Relaxed structures: I4/mmm Ba2ZrO4(001) on F-43m GaSb(100)

2 cells of Ba2ZrO4(001) on 2 of GaSb(100), with [110] along [001]; the film is strained by +3.3% and +3.3% in the plane and −1.8% along its normal. The learned potential PET-MAD placed the film on the substrate, for up to three pairs of terminations. DFT then relaxed up to 6 Å on each side of the interface, with the rest of the substrate held and the rest of the film rigid, and the same atoms of each slab alone.

The interface (12 Ba, 16 Ga, 24 O, 16 Sb and 6 Zr atoms), relaxed in r2SCAN+rVV10:
74
Lattice="4.3202 4.3202 0 -4.3202 4.3202 0 0 0 56" pbc="T T F"
Ga -4.312 4.32 7.088
Sb -1.821 4.32 7.204
Sb 1.836 4.323 7.208
Ga -2.161 2.16 8.813
Ga 2.159 2.159 8.811
Sb 0 2.151 10.385
Sb -0.001 6.491 10.384
Ga 0 0 11.904
Ga 0 4.32 11.904
Sb -2.16 4.32 13.431
Sb 2.16 4.32 13.431
Ga -2.16 2.16 14.958
Ga 2.16 2.16 14.958
Sb 0 2.16 16.486
Sb 0 6.48 16.486
Ga 0 0 18.013
Ga 0 4.32 18.013
Sb -2.16 4.32 19.541
Sb 2.16 4.32 19.541
Ga -2.16 2.16 21.068
Ga 2.16 2.16 21.068
Sb 0 2.16 22.596
Sb 0 6.48 22.596
Ga 0 0 24.123
Ga 0 4.32 24.123
Sb -2.152 4.32 25.65
Sb 2.153 4.319 25.637
Ga 2.154 2.169 27.167
Ga 2.152 6.47 27.167
Sb -0.003 1.882 28.748
Sb -0.002 6.757 28.75
Ga -0.063 4.319 29.666
O -0.082 4.319 31.545
Ba 2.1 2.242 31.737
Ba 2.105 6.379 31.735
O 3.631 4.31 31.816
O -2.367 4.311 33.543
O -0.195 2.172 33.706
Zr 4.166 4.307 33.711
O -0.196 6.454 33.722
Zr -0.17 4.31 33.769
O 1.88 4.309 33.905
Ba 1.977 2.112 35.63
Ba 1.993 6.497 35.63
O -0.438 4.305 35.785
O 4.145 4.336 35.82
O 1.945 2.15 38.209
O 1.945 6.47 38.209
Ba -0.216 4.308 38.376
Ba 4.104 4.308 38.376
O -0.216 2.144 40.3
Zr 1.945 2.149 40.3
O -2.377 4.309 40.298
O 1.944 4.309 40.298
O -0.216 6.465 40.3
Zr 1.944 6.47 40.3
Ba -0.216 4.308 42.222
Ba 4.105 4.308 42.222
O 1.945 2.15 42.39
O 1.945 6.47 42.39
O -0.325 4.312 44.782
O 3.995 4.312 44.782
Ba 1.987 2.151 44.954
Ba 1.987 6.471 44.954
O -0.226 2.149 46.897
O -2.417 4.303 46.872
Zr -0.164 4.314 46.891
O 1.903 4.303 46.872
Zr 4.156 4.314 46.891
O -0.226 6.469 46.897
Ba -2.149 2.167 48.799
Ba -2.149 6.487 48.799
O -0.466 4.3 48.917
O 3.854 4.3 48.917

The strained slab of I4/mmm Ba2ZrO4(001) alone (12 Ba, 24 O and 6 Zr atoms), relaxed in r2SCAN+rVV10:
42
Lattice="4.3202 4.3202 0 -4.3202 4.3202 0 0 0 30.24" pbc="T T F"
O 0.159 4.3 6.51
O 3.742 4.299 6.511
Ba 1.951 2.322 6.635
Ba 1.952 6.278 6.636
O -2.369 4.299 8.319
O -0.209 2.139 8.511
Zr -0.221 4.301 8.521
Zr 4.124 4.3 8.521
O -0.21 6.46 8.516
O 1.951 4.301 8.738
Ba 1.948 2.078 10.46
Ba 1.954 6.524 10.46
O -0.41 4.294 10.616
O -0.008 8.624 10.616
O 1.954 2.14 13.025
O 1.954 6.46 13.025
Ba -0.207 4.299 13.192
Ba 4.114 4.299 13.192
O -0.206 2.135 15.116
Zr 1.954 2.14 15.115
O -2.367 4.3 15.114
O 1.953 4.3 15.114
O -0.206 6.455 15.116
Zr 1.954 6.46 15.115
Ba -0.206 4.299 17.038
Ba 4.114 4.299 17.038
O 1.954 2.14 17.205
O 1.954 6.46 17.205
O -0.315 4.302 19.597
O 4.005 4.302 19.597
Ba 1.997 2.141 19.77
Ba 1.997 6.461 19.77
O -0.217 2.139 21.712
O -2.408 4.293 21.687
Zr -0.154 4.304 21.706
O 1.913 4.293 21.687
Zr 4.166 4.304 21.706
O -0.217 6.46 21.712
Ba -2.14 2.157 23.614
Ba -2.14 6.478 23.614
O -0.457 4.291 23.732
O 3.863 4.291 23.732

The interface (12 Ba, 16 Ga, 24 O, 16 Sb and 6 Zr atoms), relaxed in r2SCAN+rVV10:
74
Lattice="4.3202 4.3202 0 -4.3202 4.3202 0 0 0 57.6" pbc="T T F"
Sb 2.071 4.321 6.917
Ga 2.164 2.728 8.902
Ga 2.168 5.904 8.905
Sb 0.003 2.159 10.326
Sb 0.004 6.491 10.322
Ga -4.298 4.324 11.877
Ga -0.023 4.326 11.866
Sb -2.16 4.32 13.406
Sb 2.16 4.32 13.406
Ga -2.16 2.16 14.934
Ga 2.16 2.16 14.934
Sb 0 2.16 16.461
Sb 0 6.48 16.461
Ga 0 0 17.988
Ga 0 4.32 17.988
Sb -2.16 4.32 19.516
Sb 2.16 4.32 19.516
Ga -2.16 2.16 21.043
Ga 2.16 2.16 21.043
Sb 0 2.16 22.571
Sb 0 6.48 22.571
Ga 0 0 24.098
Ga 0 4.32 24.098
Sb -2.16 4.32 25.626
Sb 2.16 4.32 25.626
Ga -2.161 2.161 27.156
Ga 2.129 2.16 27.154
Sb -0.016 2.249 28.735
Sb -0.027 6.316 28.708
Ga -3.971 4.263 29.923
Ga 0.604 4.301 30.486
Sb -1.946 4.98 31.459
O -2.008 4.156 33.369
Ba 0.094 2.374 33.471
O 2.856 4.612 33.526
Ba 0.198 6.861 33.467
O 0.278 4.532 35.325
O -1.906 6.632 35.325
Zr -1.917 4.532 35.536
Zr 2.395 4.552 35.451
O -1.876 2.355 35.604
O -3.985 4.498 35.64
Ba 0.309 2.414 37.376
Ba 0.199 6.677 37.377
O -1.693 4.61 37.55
O 2.399 4.304 37.561
O 0.285 2.355 39.959
O 0.285 6.675 39.959
Ba -1.876 4.513 40.126
Ba 2.444 4.513 40.126
O -1.876 2.349 42.05
Zr 0.284 2.354 42.05
O -4.037 4.515 42.048
O 0.284 4.515 42.048
O -1.876 6.67 42.05
Zr 0.284 6.675 42.05
Ba -1.876 4.513 43.972
Ba 2.445 4.513 43.972
O 0.284 2.355 44.14
O 0.284 6.675 44.14
O -1.985 4.517 46.531
O 2.335 4.517 46.531
Ba 0.327 2.356 46.704
Ba 0.327 6.676 46.704
O -1.887 2.354 48.647
O -4.077 4.508 48.622
Zr -1.824 4.519 48.64
O 0.243 4.508 48.622
Zr 2.496 4.519 48.64
O -1.886 6.675 48.647
Ba 0.511 2.372 50.548
Ba 0.511 6.692 50.548
O -2.127 4.505 50.667
O 2.194 4.505 50.667
